Relaxed crystal structures

Ba2AuNbO6 (I4/m), relaxed in HSE06:
{"group": "I4/m", "cell": {"a": 5.522, "c": 9.616}, "sites": [["Ba", "4d", 0, 0.5, 0.25], ["Au", "2a", 0, 0, 0], ["Nb", "2b", 0, 0, 0.5], ["O", "4e", 0, 0, 0.2977], ["O", "8h", 0.2054, 0.2926, 0]]}

TlBa2NbO6 (C2/m), relaxed in HSE06:
{"group": "I2/m", "cell": {"a": 5.955, "b": 5.931, "c": 8.372, "beta": 90.07}, "sites": [["Ba", "4i", 0.5014, 0, 0.2499], ["Tl", "2a", 0, 0, 0], ["Nb", "2c", 0, 0, 0.5], ["O", "4i", 0.041, 0, 0.2654], ["O", "8j", 0.2661, 0.2647, -0.0213]]}

TlBa2NbO6 (Amm2), relaxed in HSE06:
{"group": "Amm2", "cell": {"a": 8.435, "b": 6.013, "c": 6.089}, "sites": [["Ba", "4c", 0.2657, 0, 0.51], ["Nb", "2a", 0, 0, 0.0262], ["Tl", "2b", 0.5, 0, -0.0071], ["O", "4c", 0.2196, 0, 0.9537], ["O", "4d", 0, 0.2368, 0.2229], ["O", "4e", 0.5, 0.2506, 0.2397]]}

TlBa2NbO6 (P4mm), relaxed in HSE06:
{"group": "P4mm", "cell": {"a": 5.97, "c": 4.231}, "sites": [["Tl", "1a", 0, 0, 0], ["Ba", "2c", 0.5, 0, 0.4726], ["Nb", "1b", 0.5, 0.5, 0.9666], ["O", "1a", 0, 0, 0.5039], ["O", "1b", 0.5, 0.5, 0.5237], ["O", "4d", 0.2705, 0.2705, 0.0226]]}
